Relaxed structures from a DFT study of an adlayer of PF3 on Si-terminated Mo3Si(110)

They can include metastable forms and reference structures, such as a clean host or a free molecule. Learned potentials proposed many of the starting structures, and made any amorphous part.

A slab (F3Mo48PSi24), relaxed in rev-vdW-DF2 with the first 32 atoms held:
76
Lattice="11.9807 0 0 -3.9936 11.2955 0 0 0 22.5" pbc="T T F"
Si 5.99 0 6
Si 9.984 1.412 6
Si 1.997 2.824 6
Si 5.99 4.236 6
Si -1.997 5.648 6
Si 1.997 7.06 6
Si 5.99 8.472 6
Si -1.997 9.884 6
Mo 0.499 0.706 6.865
Mo 3.494 0.706 6.865
Mo -0.499 3.53 6.865
Mo 8.486 3.53 6.865
Mo 4.493 6.354 6.865
Mo 7.488 6.354 6.865
Mo 0.499 9.178 6.865
Mo 3.494 9.178 6.865
Mo 7.987 0.706 7.729
Mo 5.99 2.118 7.729
Mo 3.994 3.53 7.729
Mo 1.997 4.942 7.729
Mo 0 6.354 7.729
Mo -1.997 7.766 7.729
Mo 7.987 9.178 7.729
Mo 5.99 10.589 7.729
Mo 1.498 2.118 8.594
Mo 10.483 2.118 8.594
Mo 6.489 4.942 8.594
Mo 9.485 4.942 8.594
Mo 2.496 7.766 8.594
Mo 5.491 7.766 8.594
Mo -1.498 10.589 8.594
Mo 1.498 10.589 8.594
Si 0.008 0.013 9.435
Si 3.992 1.397 9.441
Si 7.997 2.836 9.435
Si -0.009 4.223 9.432
Si 4.003 5.659 9.432
Si 7.973 7.053 9.441
Si 0.008 8.484 9.432
Si 3.991 9.879 9.446
Mo 9.427 0.625 10.31
Mo 6.569 0.766 10.319
Mo 5.431 3.443 10.316
Mo 2.558 3.614 10.316
Mo 1.434 6.264 10.319
Mo -1.439 6.441 10.316
Mo -2.558 9.092 10.316
Mo 6.52 9.272 10.32
Mo 2.006 0.711 11.159
Mo 0.006 2.126 11.159
Mo 9.99 3.538 11.159
Mo 7.988 4.952 11.159
Mo 5.986 6.352 11.163
Mo 3.981 7.755 11.156
Mo 1.991 9.163 11.157
Mo 0.001 10.585 11.163
Mo 4.457 2.055 12.114
Mo 7.549 2.211 12.063
Mo 0.451 4.873 12.099
Mo 3.538 5.002 12.109
Mo 8.439 7.712 12.115
Mo -0.457 7.826 12.109
Mo 7.555 10.678 12.063
Mo 4.416 10.48 12.274
Si 6.027 0.064 12.683
Si 9.929 1.335 12.667
Si 2.05 2.888 12.687
Si 5.947 4.174 12.686
Si -1.954 5.719 12.687
Si 1.951 6.995 12.69
Si 6.038 8.527 12.683
Si -2.04 9.822 12.686
P 4.428 10.491 14.64
F 3.622 9.343 15.378
F 7.839 0.414 15.47
F 5.774 10.354 15.466

A slab (F3Mo48PSi24), relaxed in rev-vdW-DF2 with the first 32 atoms held:
76
Lattice="11.9807 0 0 -3.9936 11.2955 0 0 0 22.5" pbc="T T F"
Si 5.99 0 6
Si 9.984 1.412 6
Si 1.997 2.824 6
Si 5.99 4.236 6
Si -1.997 5.648 6
Si 1.997 7.06 6
Si 5.99 8.472 6
Si -1.997 9.884 6
Mo 0.499 0.706 6.865
Mo 3.494 0.706 6.865
Mo -0.499 3.53 6.865
Mo 8.486 3.53 6.865
Mo 4.493 6.354 6.865
Mo 7.488 6.354 6.865
Mo 0.499 9.178 6.865
Mo 3.494 9.178 6.865
Mo 7.987 0.706 7.729
Mo 5.99 2.118 7.729
Mo 3.994 3.53 7.729
Mo 1.997 4.942 7.729
Mo 0 6.354 7.729
Mo -1.997 7.766 7.729
Mo 7.987 9.178 7.729
Mo 5.99 10.589 7.729
Mo 1.498 2.118 8.594
Mo 10.483 2.118 8.594
Mo 6.489 4.942 8.594
Mo 9.485 4.942 8.594
Mo 2.496 7.766 8.594
Mo 5.491 7.766 8.594
Mo -1.498 10.589 8.594
Mo 1.498 10.589 8.594
Si 0.013 0.014 9.439
Si 3.982 1.399 9.44
Si 7.999 2.84 9.441
Si -0.01 4.224 9.44
Si 4.002 5.665 9.439
Si 7.979 7.046 9.44
Si 0.009 8.484 9.44
Si 3.985 9.868 9.44
Mo 9.43 0.621 10.311
Mo 6.552 0.794 10.308
Mo 5.43 3.45 10.311
Mo 2.554 3.619 10.317
Mo 1.438 6.273 10.32
Mo -1.438 6.438 10.322
Mo -2.552 9.094 10.319
Mo 6.554 9.262 10.317
Mo 2 0.707 11.166
Mo -0.001 2.119 11.164
Mo 9.984 3.529 11.166
Mo 7.986 4.941 11.166
Mo 5.992 6.354 11.164
Mo 3.993 7.769 11.166
Mo 1.995 9.178 11.16
Mo 0.001 10.588 11.16
Mo 4.455 2.053 12.1
Mo 7.521 2.165 12.092
Mo 0.455 4.876 12.109
Mo 3.542 5.002 12.108
Mo 8.439 7.702 12.109
Mo -0.456 7.828 12.113
Mo 4.444 10.533 12.099
Mo 7.529 10.655 12.108
Si 6.02 0.042 12.722
Si 9.936 1.349 12.688
Si 2.047 2.884 12.69
Si 5.947 4.169 12.688
Si -1.952 5.711 12.693
Si 1.952 6.994 12.69
Si 6.03 8.54 12.69
Si -2.045 9.819 12.689
P 1.598 10.697 14.967
F 2.177 9.346 15.536
F 0.125 10.587 15.517
F 6.185 0.395 16.034

A slab (F6Mo48P2Si24), relaxed in rev-vdW-DF2 with the first 32 atoms held:
80
Lattice="11.9807 0 0 -3.9936 11.2955 0 0 0 22.5" pbc="T T F"
Si 5.99 0 6
Si 9.984 1.412 6
Si 1.997 2.824 6
Si 5.99 4.236 6
Si -1.997 5.648 6
Si 1.997 7.06 6
Si 5.99 8.472 6
Si -1.997 9.884 6
Mo 0.499 0.706 6.865
Mo 3.494 0.706 6.865
Mo -0.499 3.53 6.865
Mo 8.486 3.53 6.865
Mo 4.493 6.354 6.865
Mo 7.488 6.354 6.865
Mo 0.499 9.178 6.865
Mo 3.494 9.178 6.865
Mo 7.987 0.706 7.729
Mo 5.99 2.118 7.729
Mo 3.994 3.53 7.729
Mo 1.997 4.942 7.729
Mo 0 6.354 7.729
Mo -1.997 7.766 7.729
Mo 7.987 9.178 7.729
Mo 5.99 10.589 7.729
Mo 1.498 2.118 8.594
Mo 10.483 2.118 8.594
Mo 6.489 4.942 8.594
Mo 9.485 4.942 8.594
Mo 2.496 7.766 8.594
Mo 5.491 7.766 8.594
Mo -1.498 10.589 8.594
Mo 1.498 10.589 8.594
Si 0.003 0.013 9.439
Si 3.987 1.4 9.429
Si 7.99 2.826 9.439
Si -0.012 4.229 9.437
Si 4.005 5.654 9.437
Si 7.985 7.058 9.439
Si 0.007 8.483 9.429
Si 3.99 9.871 9.439
Mo 9.405 0.643 10.318
Mo 6.549 0.788 10.31
Mo 5.457 3.431 10.321
Mo 2.557 3.618 10.315
Mo 1.436 6.265 10.315
Mo -1.463 6.453 10.321
Mo -2.555 9.095 10.31
Mo 6.57 9.24 10.318
Mo 7.987 4.942 11.148
Mo 1.995 0.71 11.154
Mo 0 2.13 11.158
Mo 9.983 3.542 11.157
Mo 5.991 6.342 11.157
Mo 3.993 7.753 11.159
Mo 1.999 9.173 11.154
Mo 0 10.589 11.155
Mo 4.425 2.026 12.059
Mo 0.456 4.892 12.119
Mo 3.538 4.992 12.12
Mo -0.431 7.858 12.059
Mo 4.441 10.497 12.07
Mo 7.539 10.682 12.07
Mo 7.563 2.229 12.276
Mo 8.412 7.655 12.276
Si 6.053 0.078 12.668
Si 9.947 1.349 12.682
Si 2.038 2.894 12.686
Si 5.942 4.182 12.685
Si -1.948 5.702 12.685
Si 1.956 6.99 12.686
Si 6.027 8.534 12.683
Si -2.059 9.806 12.668
P 7.551 2.22 14.647
P 8.423 7.664 14.647
F 8.36 3.367 15.378
F 7.614 6.518 15.378
F 8.132 1 15.473
F 6.204 2.36 15.469
F -2.211 7.523 15.469
F 7.843 8.885 15.472

A slab (F6Mo48P2Si24), relaxed in rev-vdW-DF2 with the first 32 atoms held:
80
Lattice="11.9807 0 0 -3.9936 11.2955 0 0 0 22.5" pbc="T T F"
Si 5.99 0 6
Si 9.984 1.412 6
Si 1.997 2.824 6
Si 5.99 4.236 6
Si -1.997 5.648 6
Si 1.997 7.06 6
Si 5.99 8.472 6
Si -1.997 9.884 6
Mo 0.499 0.706 6.865
Mo 3.494 0.706 6.865
Mo -0.499 3.53 6.865
Mo 8.486 3.53 6.865
Mo 4.493 6.354 6.865
Mo 7.488 6.354 6.865
Mo 0.499 9.178 6.865
Mo 3.494 9.178 6.865
Mo 7.987 0.706 7.729
Mo 5.99 2.118 7.729
Mo 3.994 3.53 7.729
Mo 1.997 4.942 7.729
Mo 0 6.354 7.729
Mo -1.997 7.766 7.729
Mo 7.987 9.178 7.729
Mo 5.99 10.589 7.729
Mo 1.498 2.118 8.594
Mo 10.483 2.118 8.594
Mo 6.489 4.942 8.594
Mo 9.485 4.942 8.594
Mo 2.496 7.766 8.594
Mo 5.491 7.766 8.594
Mo -1.498 10.589 8.594
Mo 1.498 10.589 8.594
Si 0.011 0.009 9.431
Si 3.981 1.407 9.435
Si 7.995 2.835 9.428
Si -0.007 4.239 9.449
Si 3.999 5.661 9.431
Si 7.993 7.054 9.449
Si 0.008 8.483 9.432
Si 3.993 9.87 9.435
Mo 9.421 0.616 10.318
Mo 6.551 0.793 10.314
Mo 5.427 3.439 10.318
Mo 2.526 3.628 10.316
Mo 1.437 6.276 10.31
Mo -1.448 6.423 10.328
Mo -2.55 9.094 10.31
Mo 6.572 9.238 10.316
Mo 1.999 0.714 11.159
Mo -0.011 2.119 11.152
Mo 9.974 3.516 11.16
Mo 7.977 4.928 11.16
Mo 5.995 6.344 11.152
Mo 4 7.77 11.159
Mo 2.012 9.192 11.153
Mo 0.009 10.609 11.153
Mo -0.417 7.882 12.031
Mo 4.444 2.06 12.11
Mo 7.528 2.174 12.113
Mo 3.56 5.028 12.064
Mo 4.454 10.524 12.11
Mo 7.548 10.68 12.064
Mo 0.423 4.844 12.284
Mo 8.419 7.661 12.284
Si 6.041 0.071 12.687
Si 9.94 1.349 12.689
Si 2.043 2.885 12.676
Si 5.946 4.174 12.689
Si -1.961 5.699 12.687
Si 1.945 6.988 12.666
Si 6.032 8.535 12.676
Si -2.046 9.812 12.665
P 0.507 4.834 14.651
P 8.385 7.743 14.652
F -0.323 3.71 15.397
F 1.872 4.631 15.431
F 7.604 6.587 15.402
F 7.74 8.964 15.429
F 0.005 6.064 15.507
F -2.267 7.682 15.505

A slab (F6Mo48P2Si24), relaxed in rev-vdW-DF2 with the first 32 atoms held:
80
Lattice="11.9807 0 0 -3.9936 11.2955 0 0 0 22.5" pbc="T T F"
Si 5.99 0 6
Si 9.984 1.412 6
Si 1.997 2.824 6
Si 5.99 4.236 6
Si -1.997 5.648 6
Si 1.997 7.06 6
Si 5.99 8.472 6
Si -1.997 9.884 6
Mo 0.499 0.706 6.865
Mo 3.494 0.706 6.865
Mo -0.499 3.53 6.865
Mo 8.486 3.53 6.865
Mo 4.493 6.354 6.865
Mo 7.488 6.354 6.865
Mo 0.499 9.178 6.865
Mo 3.494 9.178 6.865
Mo 7.987 0.706 7.729
Mo 5.99 2.118 7.729
Mo 3.994 3.53 7.729
Mo 1.997 4.942 7.729
Mo 0 6.354 7.729
Mo -1.997 7.766 7.729
Mo 7.987 9.178 7.729
Mo 5.99 10.589 7.729
Mo 1.498 2.118 8.594
Mo 10.483 2.118 8.594
Mo 6.489 4.942 8.594
Mo 9.485 4.942 8.594
Mo 2.496 7.766 8.594
Mo 5.491 7.766 8.594
Mo -1.498 10.589 8.594
Mo 1.498 10.589 8.594
Si 0.008 0.011 9.431
Si 3.992 1.409 9.442
Si 7.995 2.835 9.431
Si -0.005 4.228 9.445
Si 4.002 5.659 9.431
Si 7.985 7.057 9.442
Si 0.007 8.483 9.431
Si 3.988 9.876 9.445
Mo 9.423 0.619 10.315
Mo 6.522 0.799 10.318
Mo 5.431 3.445 10.309
Mo 2.573 3.592 10.318
Mo 1.436 6.267 10.315
Mo -1.465 6.447 10.318
Mo -2.556 9.092 10.309
Mo 6.566 9.24 10.318
Mo 1.997 0.7 11.153
Mo 0.002 2.123 11.159
Mo 9.989 3.533 11.159
Mo 7.981 4.94 11.153
Mo 5.991 6.347 11.153
Mo 3.995 7.771 11.159
Mo 2.002 9.181 11.159
Mo -0.006 10.587 11.154
Mo 7.553 2.203 12.066
Mo 0.462 4.889 12.123
Mo 3.552 5.032 12.066
Mo -0.434 7.85 12.066
Mo 4.455 10.537 12.123
Mo 7.546 10.679 12.066
Mo 4.413 2.005 12.267
Mo 8.406 7.652 12.267
Si 6.046 0.056 12.684
Si 9.943 1.353 12.686
Si 2.031 2.895 12.684
Si 5.933 4.156 12.671
Si -1.941 5.704 12.684
Si 1.955 7.001 12.686
Si 6.025 8.544 12.684
Si -2.053 9.803 12.671
P 4.426 2.021 14.639
P 8.42 7.67 14.639
F 3.619 0.877 15.377
F 7.611 6.526 15.377
F 5.773 1.884 15.46
F 3.846 3.244 15.461
F -2.214 7.531 15.459
F 7.842 8.894 15.461

A slab (F9Mo48P3Si24), relaxed in rev-vdW-DF2 with the first 32 atoms held:
84
Lattice="11.9807 0 0 -3.9936 11.2955 0 0 0 22.5" pbc="T T F"
Si 5.99 0 6
Si 9.984 1.412 6
Si 1.997 2.824 6
Si 5.99 4.236 6
Si -1.997 5.648 6
Si 1.997 7.06 6
Si 5.99 8.472 6
Si -1.997 9.884 6
Mo 0.499 0.706 6.865
Mo 3.494 0.706 6.865
Mo -0.499 3.53 6.865
Mo 8.486 3.53 6.865
Mo 4.493 6.354 6.865
Mo 7.488 6.354 6.865
Mo 0.499 9.178 6.865
Mo 3.494 9.178 6.865
Mo 7.987 0.706 7.729
Mo 5.99 2.118 7.729
Mo 3.994 3.53 7.729
Mo 1.997 4.942 7.729
Mo 0 6.354 7.729
Mo -1.997 7.766 7.729
Mo 7.987 9.178 7.729
Mo 5.99 10.589 7.729
Mo 1.498 2.118 8.594
Mo 10.483 2.118 8.594
Mo 6.489 4.942 8.594
Mo 9.485 4.942 8.594
Mo 2.496 7.766 8.594
Mo 5.491 7.766 8.594
Mo -1.498 10.589 8.594
Mo 1.498 10.589 8.594
Si 0.004 0.011 9.435
Si 3.984 1.406 9.432
Si 7.988 2.826 9.433
Si -0.006 4.239 9.443
Si 4.002 5.655 9.435
Si 7.992 7.055 9.443
Si 0.007 8.482 9.427
Si 3.991 9.872 9.432
Mo 9.401 0.639 10.319
Mo 6.55 0.791 10.31
Mo 5.457 3.429 10.319
Mo 2.528 3.629 10.314
Mo 1.437 6.273 10.31
Mo -1.445 6.428 10.329
Mo -2.552 9.093 10.31
Mo 6.572 9.241 10.314
Mo 2.005 9.183 11.15
Mo 0.003 10.599 11.149
Mo 1.992 0.71 11.153
Mo -0.011 2.123 11.152
Mo 9.979 3.529 11.152
Mo 7.988 4.936 11.152
Mo 5.999 6.346 11.152
Mo 3.999 7.762 11.154
Mo -0.417 7.881 12.029
Mo 4.423 2.035 12.066
Mo 3.562 5.018 12.072
Mo 4.438 10.496 12.066
Mo 7.538 10.679 12.071
Mo 7.565 2.227 12.276
Mo 0.42 4.844 12.284
Mo 8.42 7.66 12.285
Si 6.05 0.084 12.668
Si 9.949 1.348 12.684
Si 2.043 2.884 12.675
Si 5.942 4.181 12.684
Si -1.962 5.698 12.689
Si 1.946 6.979 12.666
Si 6.031 8.535 12.675
Si -2.055 9.81 12.666
P 7.566 2.231 14.649
P 0.491 4.815 14.654
P 8.376 7.731 14.655
F 8.377 3.387 15.361
F -0.337 3.678 15.379
F 1.853 4.614 15.437
F 7.586 6.574 15.39
F 7.732 8.952 15.432
F 8.156 1.018 15.477
F 6.224 2.374 15.476
F -0.024 6.035 15.514
F -2.28 7.661 15.512

A slab (F9Mo48P3Si24), relaxed in rev-vdW-DF2 with the first 32 atoms held:
84
Lattice="11.9807 0 0 -3.9936 11.2955 0 0 0 22.5" pbc="T T F"
Si 5.99 0 6
Si 9.984 1.412 6
Si 1.997 2.824 6
Si 5.99 4.236 6
Si -1.997 5.648 6
Si 1.997 7.06 6
Si 5.99 8.472 6
Si -1.997 9.884 6
Mo 0.499 0.706 6.865
Mo 3.494 0.706 6.865
Mo -0.499 3.53 6.865
Mo 8.486 3.53 6.865
Mo 4.493 6.354 6.865
Mo 7.488 6.354 6.865
Mo 0.499 9.178 6.865
Mo 3.494 9.178 6.865
Mo 7.987 0.706 7.729
Mo 5.99 2.118 7.729
Mo 3.994 3.53 7.729
Mo 1.997 4.942 7.729
Mo 0 6.354 7.729
Mo -1.997 7.766 7.729
Mo 7.987 9.178 7.729
Mo 5.99 10.589 7.729
Mo 1.498 2.118 8.594
Mo 10.483 2.118 8.594
Mo 6.489 4.942 8.594
Mo 9.485 4.942 8.594
Mo 2.496 7.766 8.594
Mo 5.491 7.766 8.594
Mo -1.498 10.589 8.594
Mo 1.498 10.589 8.594
Si 0.004 0.011 9.435
Si 3.984 1.406 9.432
Si 7.989 2.826 9.433
Si -0.006 4.239 9.443
Si 4.002 5.655 9.435
Si 7.992 7.055 9.443
Si 0.007 8.481 9.426
Si 3.992 9.873 9.432
Mo 9.401 0.64 10.319
Mo 6.55 0.791 10.31
Mo 5.457 3.429 10.319
Mo 2.528 3.629 10.315
Mo 1.437 6.272 10.31
Mo -1.446 6.427 10.33
Mo -2.552 9.093 10.31
Mo 6.572 9.241 10.315
Mo 2.005 9.183 11.149
Mo 0.002 10.599 11.149
Mo 1.992 0.71 11.154
Mo -0.011 2.124 11.153
Mo 9.979 3.529 11.152
Mo 7.988 4.937 11.152
Mo 5.999 6.346 11.152
Mo 3.999 7.763 11.154
Mo -0.417 7.882 12.029
Mo 4.422 2.035 12.066
Mo 3.563 5.018 12.072
Mo 4.438 10.495 12.066
Mo 7.537 10.679 12.072
Mo 7.565 2.226 12.278
Mo 0.421 4.845 12.287
Mo 8.421 7.66 12.287
Si 6.05 0.084 12.667
Si 9.949 1.349 12.685
Si 2.042 2.885 12.676
Si 5.943 4.181 12.685
Si -1.962 5.697 12.692
Si 1.948 6.981 12.665
Si 6.032 8.534 12.676
Si -2.055 9.811 12.665
P 7.558 2.213 14.651
P 0.506 4.841 14.657
P 8.386 7.739 14.657
F 8.372 3.358 15.378
F -0.325 3.722 15.405
F 1.872 4.638 15.432
F 7.6 6.586 15.402
F 7.745 8.962 15.432
F 8.138 0.99 15.471
F 6.214 2.356 15.473
F 0.008 6.077 15.504
F -2.265 7.673 15.506

A slab (F9Mo48P3Si24), relaxed in rev-vdW-DF2 with the first 32 atoms held:
84
Lattice="11.9807 0 0 -3.9936 11.2955 0 0 0 22.5" pbc="T T F"
Si 5.99 0 6
Si 9.984 1.412 6
Si 1.997 2.824 6
Si 5.99 4.236 6
Si -1.997 5.648 6
Si 1.997 7.06 6
Si 5.99 8.472 6
Si -1.997 9.884 6
Mo 0.499 0.706 6.865
Mo 3.494 0.706 6.865
Mo -0.499 3.53 6.865
Mo 8.486 3.53 6.865
Mo 4.493 6.354 6.865
Mo 7.488 6.354 6.865
Mo 0.499 9.178 6.865
Mo 3.494 9.178 6.865
Mo 7.987 0.706 7.729
Mo 5.99 2.118 7.729
Mo 3.994 3.53 7.729
Mo 1.997 4.942 7.729
Mo 0 6.354 7.729
Mo -1.997 7.766 7.729
Mo 7.987 9.178 7.729
Mo 5.99 10.589 7.729
Mo 1.498 2.118 8.594
Mo 10.483 2.118 8.594
Mo 6.489 4.942 8.594
Mo 9.485 4.942 8.594
Mo 2.496 7.766 8.594
Mo 5.491 7.766 8.594
Mo -1.498 10.589 8.594
Mo 1.498 10.589 8.594
Si 0.008 0.009 9.428
Si 3.989 1.406 9.438
Si 7.997 2.833 9.427
Si -0.006 4.241 9.445
Si 3.999 5.66 9.427
Si 0.006 8.482 9.428
Si 4 9.879 9.445
Si 7.988 7.061 9.451
Mo 9.427 0.62 10.311
Mo 6.57 0.768 10.314
Mo 5.427 3.439 10.316
Mo 2.528 3.627 10.313
Mo 1.436 6.271 10.311
Mo -1.45 6.426 10.325
Mo -2.553 9.098 10.311
Mo 6.542 9.247 10.325
Mo -0.004 2.127 11.146
Mo 2.007 9.177 11.146
Mo 2.007 0.718 11.152
Mo 9.981 3.524 11.157
Mo 7.979 4.94 11.155
Mo 5.992 6.345 11.155
Mo 3.99 7.761 11.157
Mo 0.008 10.603 11.152
Mo -0.418 7.878 12.033
Mo 7.566 10.703 12.033
Mo 4.453 2.062 12.118
Mo 7.544 2.205 12.066
Mo 3.558 5.024 12.066
Mo 0.422 4.837 12.28
Mo 8.418 7.669 12.291
Mo 4.42 10.482 12.281
Si 6.026 0.071 12.674
Si 9.931 1.336 12.67
Si 2.051 2.882 12.673
Si 5.948 4.176 12.689
Si -1.96 5.703 12.684
Si 1.943 6.985 12.67
Si 6.03 8.524 12.684
Si -2.045 9.816 12.665
P 0.532 4.809 14.652
P 8.452 7.719 14.659
P 4.355 10.575 14.653
F 7.676 0.494 15.415
F -0.313 3.695 15.394
F 1.901 4.575 15.414
F 7.641 6.584 15.409
F 3.582 9.41 15.393
F 0.066 6.042 15.52
F -2.181 7.585 15.471
F 7.887 8.951 15.47
F 5.672 10.54 15.522

A slab (F9Mo48P3Si24), relaxed in rev-vdW-DF2 with the first 32 atoms held:
84
Lattice="11.9807 0 0 -3.9936 11.2955 0 0 0 22.5" pbc="T T F"
Si 5.99 0 6
Si 9.984 1.412 6
Si 1.997 2.824 6
Si 5.99 4.236 6
Si -1.997 5.648 6
Si 1.997 7.06 6
Si 5.99 8.472 6
Si -1.997 9.884 6
Mo 0.499 0.706 6.865
Mo 3.494 0.706 6.865
Mo -0.499 3.53 6.865
Mo 8.486 3.53 6.865
Mo 4.493 6.354 6.865
Mo 7.488 6.354 6.865
Mo 0.499 9.178 6.865
Mo 3.494 9.178 6.865
Mo 7.987 0.706 7.729
Mo 5.99 2.118 7.729
Mo 3.994 3.53 7.729
Mo 1.997 4.942 7.729
Mo 0 6.354 7.729
Mo -1.997 7.766 7.729
Mo 7.987 9.178 7.729
Mo 5.99 10.589 7.729
Mo 1.498 2.118 8.594
Mo 10.483 2.118 8.594
Mo 6.489 4.942 8.594
Mo 9.485 4.942 8.594
Mo 2.496 7.766 8.594
Mo 5.491 7.766 8.594
Mo -1.498 10.589 8.594
Mo 1.498 10.589 8.594
Si 0.01 0.009 9.427
Si 3.987 1.417 9.445
Si 7.993 2.836 9.427
Si 3.999 5.658 9.428
Si 7.994 7.055 9.445
Si 0.008 8.48 9.428
Si 3.99 9.878 9.438
Si 0.001 4.237 9.451
Mo 9.421 0.616 10.317
Mo 6.522 0.803 10.313
Mo 5.43 3.447 10.311
Mo 2.544 3.602 10.325
Mo 1.441 6.274 10.311
Mo -1.446 6.423 10.325
Mo -2.554 9.092 10.311
Mo 6.57 9.24 10.313
Mo 6.001 6.353 11.146
Mo -0.004 10.599 11.146
Mo 1.994 0.701 11.157
Mo -0.008 2.117 11.155
Mo 9.985 3.522 11.155
Mo 7.983 4.937 11.157
Mo 4.001 7.779 11.152
Mo 2.007 9.19 11.152
Mo 3.575 5.054 12.032
Mo -0.42 7.88 12.032
Mo 7.552 2.2 12.066
Mo 4.454 10.534 12.118
Mo 7.544 10.678 12.066
Mo 4.416 2.014 12.28
Mo 0.431 4.846 12.291
Mo 8.414 7.659 12.281
Si 6.045 0.059 12.674
Si 9.942 1.352 12.689
Si 2.033 2.88 12.684
Si 5.937 4.161 12.67
Si -1.956 5.701 12.684
Si 1.949 6.992 12.664
Si 6.027 8.543 12.673
Si -2.049 9.809 12.669
P 4.523 1.985 14.653
P 0.469 4.9 14.659
P 8.352 7.757 14.653
F 3.681 0.867 15.392
F 5.892 1.755 15.416
F -0.331 3.76 15.413
F 7.584 6.591 15.397
F 7.676 8.971 15.413
F 4.05 3.215 15.521
F 1.819 4.78 15.469
F -0.104 6.129 15.469
F -2.31 7.729 15.52

A slab (F12Mo48P4Si24), relaxed in rev-vdW-DF2 with the first 32 atoms held:
88
Lattice="11.9807 0 0 -3.9936 11.2955 0 0 0 22.5" pbc="T T F"
Si 5.99 0 6
Si 9.984 1.412 6
Si 1.997 2.824 6
Si 5.99 4.236 6
Si -1.997 5.648 6
Si 1.997 7.06 6
Si 5.99 8.472 6
Si -1.997 9.884 6
Mo 0.499 0.706 6.865
Mo 3.494 0.706 6.865
Mo -0.499 3.53 6.865
Mo 8.486 3.53 6.865
Mo 4.493 6.354 6.865
Mo 7.488 6.354 6.865
Mo 0.499 9.178 6.865
Mo 3.494 9.178 6.865
Mo 7.987 0.706 7.729
Mo 5.99 2.118 7.729
Mo 3.994 3.53 7.729
Mo 1.997 4.942 7.729
Mo 0 6.354 7.729
Mo -1.997 7.766 7.729
Mo 7.987 9.178 7.729
Mo 5.99 10.589 7.729
Mo 1.498 2.118 8.594
Mo 10.483 2.118 8.594
Mo 6.489 4.942 8.594
Mo 9.485 4.942 8.594
Mo 2.496 7.766 8.594
Mo 5.491 7.766 8.594
Mo -1.498 10.589 8.594
Mo 1.498 10.589 8.594
Si 0.007 0.009 9.424
Si 3.996 1.415 9.446
Si 7.994 2.833 9.424
Si 0.002 4.239 9.446
Si 4 5.657 9.424
Si 7.989 7.063 9.446
Si 0.007 8.481 9.424
Si 3.996 9.887 9.446
Mo 9.427 0.623 10.311
Mo 6.541 0.779 10.321
Mo 5.433 3.447 10.311
Mo 2.547 3.603 10.32
Mo 1.439 6.271 10.311
Mo -1.446 6.427 10.321
Mo -2.554 9.095 10.311
Mo 6.541 9.251 10.32
Mo 2.004 0.706 11.15
Mo -0.001 2.124 11.149
Mo 9.991 3.53 11.15
Mo 7.986 4.948 11.149
Mo 5.998 6.353 11.15
Mo 3.993 7.772 11.149
Mo 2.004 9.177 11.15
Mo -0.001 10.595 11.149
Mo 7.567 2.229 12.033
Mo 3.574 5.053 12.033
Mo -0.42 7.877 12.033
Mo 7.567 10.701 12.033
Mo 4.424 2.016 12.288
Mo 0.431 4.84 12.288
Mo 8.418 7.663 12.288
Mo 4.425 10.488 12.288
Si 6.034 0.054 12.673
Si 9.933 1.342 12.668
Si 2.04 2.878 12.673
Si 5.939 4.166 12.668
Si -1.954 5.702 12.673
Si 1.946 6.99 12.668
Si 6.033 8.525 12.673
Si -2.048 9.814 12.668
P 4.487 2.028 14.664
P 0.496 4.855 14.664
P 8.48 7.675 14.664
P 4.491 10.502 14.664
F 3.928 0.744 15.399
F -0.062 3.571 15.402
F 7.923 6.388 15.398
F 3.934 9.217 15.402
F 5.85 10.642 15.45
F 7.693 0.28 15.509
F 5.846 2.166 15.451
F 3.697 3.102 15.509
F 1.856 4.994 15.45
F -0.294 5.93 15.508
F -2.142 7.814 15.452
F 7.687 8.746 15.509

A slab (F12Mo48P4Si24), relaxed in rev-vdW-DF2 with the first 32 atoms held:
88
Lattice="11.9807 0 0 -3.9936 11.2955 0 0 0 22.5" pbc="T T F"
Si 5.99 0 6
Si 9.984 1.412 6
Si 1.997 2.824 6
Si 5.99 4.236 6
Si -1.997 5.648 6
Si 1.997 7.06 6
Si 5.99 8.472 6
Si -1.997 9.884 6
Mo 0.499 0.706 6.865
Mo 3.494 0.706 6.865
Mo -0.499 3.53 6.865
Mo 8.486 3.53 6.865
Mo 4.493 6.354 6.865
Mo 7.488 6.354 6.865
Mo 0.499 9.178 6.865
Mo 3.494 9.178 6.865
Mo 7.987 0.706 7.729
Mo 5.99 2.118 7.729
Mo 3.994 3.53 7.729
Mo 1.997 4.942 7.729
Mo 0 6.354 7.729
Mo -1.997 7.766 7.729
Mo 7.987 9.178 7.729
Mo 5.99 10.589 7.729
Mo 1.498 2.118 8.594
Mo 10.483 2.118 8.594
Mo 6.489 4.942 8.594
Mo 9.485 4.942 8.594
Mo 2.496 7.766 8.594
Mo 5.491 7.766 8.594
Mo -1.498 10.589 8.594
Mo 1.498 10.589 8.594
Si 0.007 0.009 9.424
Si 3.996 1.415 9.446
Si 7.994 2.833 9.424
Si 0.002 4.239 9.446
Si 4 5.657 9.424
Si 7.99 7.063 9.446
Si 0.007 8.481 9.424
Si 3.996 9.887 9.446
Mo 9.427 0.623 10.311
Mo 6.541 0.779 10.32
Mo 5.433 3.447 10.311
Mo 2.547 3.603 10.321
Mo 1.439 6.271 10.311
Mo -1.446 6.427 10.321
Mo -2.554 9.095 10.311
Mo 6.541 9.251 10.321
Mo 2.004 0.706 11.15
Mo -0.001 2.124 11.15
Mo 9.991 3.53 11.15
Mo 7.986 4.948 11.149
Mo 5.998 6.353 11.149
Mo 3.993 7.772 11.149
Mo 2.004 9.177 11.15
Mo -0.001 10.595 11.149
Mo 7.567 2.229 12.033
Mo 3.574 5.053 12.033
Mo -0.42 7.877 12.033
Mo 7.567 10.701 12.033
Mo 4.425 2.016 12.289
Mo 0.431 4.84 12.289
Mo 8.418 7.664 12.288
Mo 4.424 10.487 12.288
Si 6.033 0.053 12.673
Si 9.933 1.342 12.668
Si 2.04 2.878 12.674
Si 5.94 4.166 12.668
Si -1.954 5.702 12.674
Si 1.946 6.99 12.668
Si 6.033 8.525 12.673
Si -2.048 9.814 12.668
P 4.492 2.033 14.664
P 0.495 4.862 14.664
P 8.475 7.681 14.664
P 4.485 10.5 14.664
F 3.927 0.753 15.404
F 5.854 2.165 15.448
F -0.088 3.592 15.405
F 7.893 6.407 15.4
F 3.922 9.216 15.399
F 7.69 0.28 15.508
F 3.71 3.113 15.508
F 1.856 4.978 15.45
F -0.273 5.955 15.503
F -2.148 7.8 15.455
F 7.699 8.769 15.504
F 5.843 10.636 15.453
